Relaxed structures: Ca0.5Pb0.5HfO3/BaSnO3 on Ca0.5Pb0.5HfO3(001)

Each layer is strained to the substrate's lattice, and an alloy is one ordered cell. In a superlattice, the layers' middles were held while the interfaces relaxed.

A superlattice of the two layers (Ba11Ca7Hf13O72Pb6Sn11), relaxed in r2SCAN:
120
Lattice="5.727 0 0 0 5.727 0 0 0 49.3612" pbc="T T T"
O 4.474 4.145 0.146
O 4.128 1.269 0.188
Ba 5.715 2.838 2.135
O 2.745 2.891 2.103
O 0.131 5.709 2.094
Ba 2.871 5.717 2.128
O 4.332 1.462 4.134
O 1.474 1.382 4.241
Sn 2.854 2.86 4.192
O 4.259 4.326 4.15
Sn 0.009 5.718 4.189
O 1.385 4.244 4.263
O 5.695 0.003 6.282
O 2.895 2.856 6.282
Ba 5.726 2.858 6.287
Ba 2.863 5.722 6.286
Sn 0 0 8.371
O 1.426 1.438 8.369
O 4.289 1.426 8.372
Sn 2.864 2.864 8.371
O 1.438 4.301 8.369
O 4.301 4.289 8.372
O 0.002 0 10.463
Ba 2.864 0 10.463
Ba 0 2.864 10.463
O 2.861 2.864 10.463
Sn 0 0 12.556
O 1.426 1.438 12.558
O 4.289 1.426 12.554
Sn 2.864 2.864 12.556
O 1.438 4.301 12.558
O 4.301 4.289 12.554
Ba 2.863 0 14.648
O 5.725 0 14.648
Ba 0 2.863 14.648
O 2.866 2.863 14.648
O 1.375 1.486 16.733
Sn 2.858 2.864 16.741
O 1.485 4.349 16.708
Sn 0.002 5.725 16.742
O 4.244 1.381 16.763
O 4.345 4.242 16.754
Ba 2.863 0.002 18.845
Ba 0 2.871 18.793
O 2.804 2.876 18.839
O 0.043 5.693 18.841
O 4.467 1.599 20.77
Sn 5.713 0 20.941
Sn 2.869 2.851 20.935
O 1.27 4.13 20.987
O 4.07 4.496 20.99
O 1.634 1.204 21.073
Ca 2.984 0.128 22.928
Ba 0.011 2.888 22.947
O 5.422 0.07 22.99
O 3.027 2.627 22.98
O 1.788 4.627 24.638
O 1.182 1.709 24.968
Hf 2.864 2.863 25.043
Hf 0.068 5.722 25.055
O 4.57 4.051 25.237
O 4.035 1.15 25.316
Ca 2.893 5.554 27.027
Pb 5.72 2.791 27.055
O 2.499 3.159 27.063
O 0.504 5.632 27.078
O 4.014 1.165 28.678
O 4.505 4.09 28.825
Hf 5.712 0.008 29.108
Hf 2.875 2.878 29.103
O 1.225 1.642 29.389
O 1.685 4.553 29.514
O 5.189 0.014 31.127
Ca 2.82 0.212 31.124
O 3.277 2.622 31.122
Pb 0.064 2.989 31.111
O 1.23 1.633 32.818
O 1.697 4.557 32.751
Hf 0 0 33.151
Hf 2.864 2.864 33.151
O 4.497 4.094 33.483
O 4.03 1.17 33.55
O 0.538 0.004 35.177
Pb 5.669 2.743 35.177
O 2.443 3.095 35.177
Ca 2.904 5.514 35.177
O 4.03 1.17 36.804
O 4.497 4.094 36.871
Hf 0 0 37.203
Hf 2.864 2.864 37.203
O 1.23 1.633 37.536
O 1.697 4.557 37.603
Ca 2.823 0.213 39.23
O 3.284 2.632 39.23
Pb 0.058 2.984 39.23
O 5.189 5.723 39.23
O 1.693 4.557 40.846
O 1.234 1.633 40.926
Hf 5.725 0.004 41.248
Hf 2.867 2.871 41.249
O 4.494 4.103 41.58
O 4.03 1.176 41.656
Pb 5.678 2.752 43.288
O 2.457 3.121 43.277
Ca 2.904 5.53 43.281
O 0.537 5.715 43.274
O 4.02 1.157 44.934
O 4.545 4.064 45.027
Hf 0.031 0.006 45.295
Hf 2.856 2.873 45.294
O 1.193 1.689 45.572
O 1.75 4.607 45.698
O 5.272 0.022 47.317
O 3.211 2.65 47.324
Ca 2.883 0.207 47.364
Pb 0.006 2.965 47.36
O 1.636 4.531 49.09
O 1.277 1.591 49.192
Sn 5.712 0.016 49.337
Hf 2.891 2.887 49.35
